Relaxed structures: R-3 Zn2SiO4(21-31) on R-3m Sb2Te3(0001)

1 cell of Zn2SiO4(21-31) on 8 of Sb2Te3(0001), with [1-10-1] along [1-210]; the film is strained by +2.5% and −2.3% in the plane and −0.1% along its normal. The learned potential PET-MAD placed the film on the substrate, for up to three pairs of terminations. DFT then relaxed up to 6 Å on each side of the interface, with the rest of the substrate held and the rest of the film rigid, and the same atoms of each slab alone.

The interface (120 O, 48 Sb, 30 Si, 72 Te and 60 Zn atoms), relaxed in r2SCAN+rVV10:
330
Lattice="8.5641 0 0 0 14.8335 0 0 0 64" pbc="T T F"
Te 0.005 0 7.095
Te 4.287 0 7.095
Te 2.146 3.709 7.095
Te 6.428 3.709 7.095
Te 0.005 7.417 7.095
Te 4.287 7.417 7.095
Te 2.146 11.125 7.095
Te 6.428 11.125 7.095
Sb 2.145 1.239 8.786
Sb 6.427 1.239 8.786
Sb 0.004 4.948 8.786
Sb 4.286 4.948 8.786
Sb 2.145 8.656 8.786
Sb 6.427 8.656 8.786
Sb 0.004 12.364 8.786
Sb 4.286 12.364 8.786
Te 0.002 2.474 10.758
Te 4.284 2.474 10.758
Te 2.143 6.183 10.758
Te 6.425 6.183 10.758
Te 0.002 9.891 10.758
Te 4.284 9.891 10.758
Te 2.143 13.6 10.758
Te 6.425 13.6 10.758
Sb 0 0 12.726
Sb 4.282 0 12.726
Sb 2.141 3.708 12.726
Sb 6.423 3.708 12.726
Sb 0 7.417 12.726
Sb 4.282 7.417 12.726
Sb 2.141 11.125 12.726
Sb 6.423 11.125 12.726
Te 2.141 1.236 14.427
Te 6.423 1.236 14.427
Te 0 4.944 14.427
Te 4.282 4.944 14.427
Te 2.141 8.653 14.427
Te 6.423 8.653 14.427
Te 0 12.361 14.427
Te 4.282 12.361 14.427
Te 0 2.472 17.456
Te 4.282 2.472 17.456
Te 2.141 6.181 17.456
Te 6.423 6.181 17.456
Te 0 9.889 17.456
Te 4.282 9.889 17.456
Te 2.141 13.597 17.456
Te 6.423 13.597 17.456
Sb 0 0 19.157
Sb 4.282 0 19.157
Sb 2.141 3.708 19.157
Sb 6.423 3.708 19.157
Sb 0 7.417 19.157
Sb 4.282 7.417 19.157
Sb 2.141 11.125 19.157
Sb 6.423 11.125 19.157
Te 2.141 1.236 21.131
Te 6.423 1.236 21.131
Te 0 4.944 21.131
Te 4.282 4.944 21.131
Te 2.141 8.653 21.131
Te 6.423 8.653 21.131
Te 0 12.361 21.131
Te 4.282 12.361 21.131
Sb 0 2.472 23.105
Sb 4.282 2.472 23.105
Sb 2.141 6.181 23.105
Sb 6.423 6.181 23.105
Sb 0 9.889 23.105
Sb 4.282 9.889 23.105
Sb 2.141 13.597 23.105
Sb 6.423 13.597 23.105
Te 0 0 24.806
Te 4.282 0 24.806
Te 2.141 3.708 24.806
Te 6.423 3.708 24.806
Te 0 7.417 24.806
Te 4.282 7.417 24.806
Te 2.141 11.125 24.806
Te 6.423 11.125 24.806
Te 2.141 1.236 27.835
Te 6.423 1.236 27.835
Te 0 4.944 27.835
Te 4.282 4.944 27.835
Te 2.141 8.653 27.835
Te 6.423 8.653 27.835
Te 0 12.361 27.835
Te 4.282 12.361 27.835
Sb 0 2.472 29.536
Sb 4.282 2.472 29.536
Sb 2.141 6.181 29.536
Sb 6.423 6.181 29.536
Sb 0 9.889 29.536
Sb 4.282 9.889 29.536
Sb 2.141 13.597 29.536
Sb 6.423 13.597 29.536
Te 2.145 3.703 31.426
Te 6.415 3.704 31.448
Te 4.3 0 31.48
Te 4.287 7.442 31.513
Te 0.012 7.458 31.493
Te 6.426 11.11 31.634
Te 2.115 11.158 31.61
Te 8.557 14.812 31.556
Sb 2.182 1.255 33.479
Sb 6.39 1.364 33.517
Sb 8.54 4.881 33.482
Sb 2.05 8.524 33.455
Sb 6.463 8.791 33.469
Sb 0.06 12.501 33.519
Sb 4.231 4.866 33.558
Sb 4.228 12.438 33.587
Te 0.066 2.524 35.127
Te 4.301 9.903 35.089
Te 2.098 6.093 35.21
Te 0.027 9.883 35.243
Te 4.256 2.496 35.264
Te 6.412 5.948 35.273
Te 2.14 13.708 35.264
Te 6.374 13.757 35.261
Zn 6.815 4.111 37.145
O 6.087 8.038 37.295
O 6.67 2.317 37.537
O 3.562 12.215 37.498
O 0.636 1.525 37.604
Zn 7.867 8.528 37.592
Zn 4.813 10.778 37.551
O 3.854 6.792 37.736
O 0.492 7.082 37.783
O 3.906 1.709 38.032
Zn 6.061 13.632 38.038
O 6.527 11.695 38.056
Zn 2.265 0.84 38.16
Si 7.805 1.577 38.418
Si 4.922 7.813 38.392
O 7.333 5.168 38.635
Zn 3.094 5.366 38.558
O 4.325 9.314 38.704
O 7.36 0.021 38.771
Si 0.145 6.018 38.921
Si 3.25 12.881 38.937
O 1.98 13.918 38.915
O 1.352 4.897 39.045
O 7.778 9.639 39.197
O 4.35 4.061 39.293
O 4.609 13.74 39.29
Si 4.062 2.444 39.459
Si 7.15 11.115 39.462
O 8.073 2.373 39.834
O 5.396 7.152 39.848
Zn 0.203 13.915 39.754
Zn 5.836 5.262 39.888
O 2.956 11.738 40.069
O 8.35 12.051 40.059
O 2.587 2.157 40.195
Zn 1.085 3.389 40.253
O 8.542 6.712 40.398
Zn 4.179 10.274 40.392
O 5.157 1.781 40.465
O 5.956 11.085 40.574
Zn 8.218 8.586 40.758
Zn 5.059 14.722 40.89
Zn 1.323 11.376 41.061
Zn 6.742 2.599 41.219
O 6.424 4.481 41.549
O 0.453 14.819 41.464
Zn 2.155 0.903 41.639
O 1.188 9.493 41.556
Zn 5.264 7.743 41.722
O 3.765 8.958 41.731
O 6.563 13.979 41.876
O 3.458 14.338 41.961
O 1.136 4.133 42.083
Zn 0.537 6 42.109
O 6.884 8.716 42.156
Zn 6.118 12.125 42.208
Si 7.786 0.016 42.534
Si 2.328 8.798 42.487
O 1.982 7.213 42.738
O 1.748 12.354 42.691
O 7.287 1.548 42.751
Si 6.224 5.166 43.02
O 4.993 6.243 42.965
Si 3.132 13.153 43.026
O 4.362 12.075 43.08
O 2.071 1.938 43.293
O 7.371 11.107 43.311
O 7.61 5.961 43.358
Si 1.565 3.468 43.514
Si 7.023 9.523 43.565
Zn 3.236 6.204 43.849
O 2.501 9.59 43.901
Zn 0.246 12.32 43.928
O 8.222 14.184 43.961
O 5.896 3.991 44.094
O 2.774 4.349 44.186
O 5.592 9.34 44.335
Zn 4.119 10.591 44.32
Zn 7.191 2.575 44.409
O 8.174 8.846 44.498
O 2.941 13.853 44.494
O 0.331 3.488 44.584
Zn 2.597 0.897 44.838
Zn 8.015 6.97 44.966
Zn 4.3 3.664 45.166
Zn 1.154 9.739 45.291
O 3.419 7.144 45.546
O 4.139 1.789 45.638
O 0.811 11.617 45.635
Zn 5.122 8.059 45.719
Zn 8.196 0.046 45.811
O 6.719 1.292 45.79
O 0.976 6.284 45.947
O 6.416 6.644 46.036
O 1.254 1.039 46.232
O 4.097 11.289 46.17
Zn 3.502 13.149 46.202
Zn 0.513 4.429 46.28
Si 5.292 1.111 46.566
Si 2.185 7.166 46.616
O 4.706 4.669 46.775
O 1.68 8.696 46.835
O 4.94 14.362 46.822
O 7.951 13.392 47.049
Si 6.09 5.469 47.11
Si 0.618 12.314 47.104
O 7.32 4.39 47.164
O 1.765 3.422 47.395
O 5.029 9.087 47.377
O 2.003 13.11 47.443
Si 1.417 1.838 47.648
Si 4.522 10.617 47.598
Zn 6.194 13.353 47.933
O 5.459 1.905 47.984
Zn 3.204 4.636 48.012
O 2.615 6.499 48.044
O 0.29 11.139 48.178
O 5.732 11.497 48.27
O 8.55 1.655 48.419
Zn 7.077 2.906 48.404
Zn 1.585 9.723 48.493
O 2.567 1.161 48.582
O 5.899 6.168 48.578
O 3.289 10.637 48.668
Zn 5.554 8.046 48.922
Zn 2.409 14.119 49.05
Zn 7.258 10.813 49.25
Zn 4.112 2.054 49.375
O 6.377 14.293 49.63
O 3.768 3.932 49.719
O 7.096 8.938 49.721
Zn 8.08 0.375 49.803
Zn 2.59 7.195 49.895
O 1.113 8.441 49.874
O 3.933 13.432 50.031
O 0.809 13.793 50.12
O 7.055 3.604 50.254
Zn 6.46 5.464 50.286
O 4.212 8.188 50.316
Zn 3.471 11.578 50.364
Si 8.249 8.26 50.651
Si 5.143 14.315 50.7
O 4.638 1.012 50.919
O 7.898 6.677 50.906
O 7.663 11.818 50.859
O 2.344 5.707 51.133
Si 3.576 4.63 51.188
O 1.714 11.539 51.248
Si 0.483 12.617 51.194
O 7.987 1.402 51.461
O 4.961 5.425 51.527
O 4.723 10.571 51.479
Si 7.48 2.932 51.682
Si 4.375 8.986 51.733
Zn 0.589 5.66 52.018
O 8.37 9.082 52.046
Zn 6.16 11.806 52.101
O 5.594 13.676 52.146
O 3.268 3.429 52.235
O 0.151 3.798 52.324
O 2.919 8.804 52.426
Zn 1.439 10.01 52.465
Zn 4.563 2.032 52.567
O 5.503 8.297 52.664
O 0.3 13.291 52.678
O 6.265 2.952 52.78
Zn 8.5 0.353 53.026
Zn 5.359 6.421 53.147
Zn 1.665 3.015 53.262
Zn 7.017 9.241 53.418
O 0.748 6.733 53.644
O 1.577 1.129 53.677
Zn 2.56 7.482 53.784
O 6.751 11.116 53.81
O 4.139 0.732 53.945
Zn 5.688 14.435 54.019
O 6.914 5.746 54.097
O 3.737 5.993 54.107
Zn 1.021 12.386 54.235
O 1.309 10.482 54.385
Zn 6.336 3.93 54.487
O 7.303 0.546 54.568
Si 2.681 0.481 54.694
Si 8.074 6.711 54.719
O 2.083 4.009 54.858
O 2.373 13.688 54.886
O 7.441 8.18 54.964
Si 3.367 4.949 55.307
Si 6.655 11.767 55.312
O 5.471 12.91 55.268
O 2.886 8.529 55.376
O 7.752 3.074 55.535
O 4.646 3.933 55.464
O 8.121 12.503 55.583
Zn 3.696 12.475 55.72
Si 2.045 9.867 55.758
Zn 0.569 4.317 55.928
Si 7.348 1.532 55.957
O 2.751 1.178 56.125
O 0.093 6.168 56.146
Zn 4.301 2.17 56.225
Zn 7.752 9.413 56.443
O 6.421 10.666 56.436
Zn 8.507 14.066 56.373
O 2.797 11.084 56.463
O 5.924 1.438 56.636
Zn 1.85 7.252 56.584
O 2.87 5.675 56.657
O 0.981 9.122 56.825
O 8.507 0.911 56.906

The strained slab of R-3 Zn2SiO4(21-31) alone (120 O, 30 Si and 60 Zn atoms), relaxed in r2SCAN+rVV10:
210
Lattice="8.5641 0 0 0 14.8335 0 0 0 33.6" pbc="T T F"
O 6.733 2.046 7.017
O 5.728 8.665 7.087
O 3.823 12.093 7.242
O 0.762 1.512 7.277
Zn 4.87 10.532 7.332
O 3.91 6.7 7.435
Zn 6.725 3.73 7.532
O 0.296 7.129 7.469
Zn 7.528 8.386 7.453
Zn 2.387 0.772 7.679
O 3.931 1.774 7.761
O 6.609 11.628 7.76
Si 7.901 1.429 7.962
Zn 6.131 13.475 7.964
Si 4.661 7.917 8.145
Zn 3.01 5.305 8.165
O 7.156 5.284 8.317
O 2.047 13.842 8.428
O 7.498 14.722 8.389
O 3.814 9.25 8.528
O 1.241 4.884 8.64
Si 0.053 6.026 8.591
Si 3.33 12.83 8.588
O 7.818 9.608 8.942
O 4.348 4.091 8.985
O 4.609 13.779 9.027
Si 4.018 2.467 9.192
Si 7.19 11.08 9.188
O 7.961 2.417 9.344
Zn 0.363 13.857 9.41
O 5.394 7.301 9.52
Zn 5.689 5.402 9.67
O 2.964 11.793 9.796
O 8.348 12.042 9.818
Zn 1.014 3.359 9.884
O 2.565 2.232 9.955
O 8.514 6.672 10.093
Zn 4.138 10.3 10.118
O 5.123 1.822 10.208
O 5.945 11.057 10.254
Zn 8.261 8.553 10.483
Zn 5.032 14.768 10.628
Zn 1.343 11.363 10.759
Zn 6.755 2.6 10.882
O 0.436 0.003 11.117
O 6.406 4.5 11.222
O 1.209 9.489 11.246
Zn 2.137 0.924 11.332
Zn 5.272 7.784 11.447
O 3.789 8.982 11.48
O 6.546 13.987 11.57
O 3.432 14.358 11.661
O 1.109 4.114 11.755
Zn 0.54 5.982 11.805
O 6.903 8.713 11.851
Zn 6.112 12.127 11.883
Si 7.781 0.018 12.212
Si 2.336 8.8 12.187
O 7.281 1.555 12.438
O 1.976 7.22 12.425
O 1.742 12.361 12.378
Si 6.218 5.173 12.707
O 4.987 6.251 12.652
Si 3.126 13.161 12.713
O 4.356 12.082 12.767
O 2.065 1.945 12.98
O 7.604 5.968 13.046
O 7.365 11.114 12.998
Si 1.559 3.475 13.201
Si 7.017 9.53 13.252
Zn 3.23 6.212 13.536
O 2.495 9.597 13.588
Zn 0.24 12.328 13.615
O 8.216 14.191 13.648
O 5.891 3.998 13.781
O 2.768 4.356 13.873
O 5.586 9.347 14.022
Zn 4.113 10.598 14.008
Zn 7.185 2.582 14.097
O 8.168 8.854 14.185
O 2.935 13.86 14.181
O 0.325 3.495 14.271
Zn 2.591 0.904 14.525
Zn 8.009 6.978 14.653
Zn 4.294 3.671 14.853
Zn 1.148 9.746 14.978
O 3.413 7.151 15.233
O 4.133 1.797 15.325
O 0.805 11.624 15.322
Zn 5.116 8.067 15.406
Zn 8.19 0.054 15.498
O 6.713 1.299 15.477
O 0.97 6.291 15.634
O 6.41 6.651 15.723
O 1.248 1.046 15.919
O 4.091 11.296 15.857
Zn 3.496 13.156 15.889
Zn 0.507 4.436 15.967
Si 5.286 1.119 16.254
Si 2.179 7.174 16.303
O 4.7 4.676 16.462
O 1.674 8.704 16.522
O 4.934 14.369 16.509
O 7.945 13.399 16.736
Si 6.084 5.476 16.797
Si 0.612 12.322 16.791
O 7.314 4.397 16.851
O 1.759 3.429 17.082
O 5.023 9.094 17.064
O 1.997 13.117 17.13
Si 1.411 1.845 17.336
Si 4.516 10.624 17.285
Zn 6.188 13.36 17.62
O 5.453 1.912 17.672
Zn 3.198 4.643 17.699
O 2.609 6.506 17.732
O 0.284 11.147 17.865
O 5.726 11.505 17.957
O 8.544 1.662 18.106
Zn 7.071 2.914 18.092
Zn 1.579 9.731 18.18
O 2.562 1.169 18.269
O 5.893 6.176 18.265
O 3.283 10.644 18.355
Zn 5.549 8.053 18.609
Zn 2.403 14.126 18.737
Zn 7.252 10.82 18.937
Zn 4.106 2.062 19.062
O 6.371 14.3 19.317
O 3.763 3.939 19.406
O 7.09 8.945 19.409
Zn 8.074 0.382 19.49
Zn 2.584 7.202 19.582
O 1.107 8.448 19.561
O 3.928 13.44 19.718
O 0.803 13.8 19.807
O 7.049 3.611 19.942
Zn 6.454 5.472 19.974
O 4.206 8.195 20.003
Zn 3.465 11.585 20.051
Si 8.243 8.267 20.338
Si 5.137 14.322 20.387
O 7.657 11.825 20.546
O 4.632 1.019 20.606
O 7.892 6.684 20.593
O 2.338 5.715 20.82
Si 3.57 4.637 20.875
O 1.708 11.546 20.935
Si 0.477 12.625 20.881
O 7.981 1.409 21.148
O 4.955 5.432 21.214
O 4.717 10.578 21.166
Si 7.474 2.939 21.37
Si 4.369 8.994 21.42
Zn 0.583 5.667 21.705
O 8.364 9.089 21.733
Zn 6.154 11.813 21.788
O 5.588 13.684 21.833
O 3.262 3.437 21.922
O 0.146 3.806 22.011
O 2.913 8.811 22.113
Zn 1.433 10.018 22.152
Zn 4.557 2.039 22.254
O 5.497 8.304 22.352
O 0.294 13.298 22.365
O 6.259 2.959 22.467
Zn 8.494 0.36 22.713
Zn 5.353 6.428 22.834
Zn 1.659 3.022 22.949
Zn 7.011 9.248 23.105
O 0.742 6.74 23.332
O 1.571 1.136 23.364
Zn 2.554 7.489 23.471
O 6.745 11.123 23.497
O 4.133 0.739 23.632
Zn 5.682 14.442 23.706
O 6.908 5.754 23.784
O 3.731 6 23.794
Zn 1.015 12.393 23.922
O 1.303 10.489 24.072
Zn 6.33 3.937 24.174
O 7.297 0.553 24.255
Si 2.675 0.488 24.381
Si 8.068 6.718 24.406
O 2.077 4.016 24.546
O 2.367 13.696 24.573
O 7.436 8.187 24.651
Si 3.361 4.956 24.994
Si 6.649 11.774 24.999
O 5.465 12.917 24.955
O 2.88 8.536 25.063
O 7.746 3.082 25.222
O 4.64 3.94 25.151
O 8.115 12.51 25.27
Si 2.039 9.874 25.446
Zn 3.69 12.482 25.407
Si 7.343 1.54 25.644
Zn 0.563 4.324 25.616
O 2.745 1.185 25.812
O 0.087 6.175 25.834
Zn 4.295 2.178 25.912
Zn 7.746 9.42 26.13
O 6.415 10.673 26.123
Zn 8.501 14.073 26.06
O 2.791 11.091 26.15
O 5.918 1.446 26.323
O 2.864 5.682 26.344
Zn 1.844 7.259 26.271
O 0.976 9.129 26.513
O 8.501 0.918 26.593
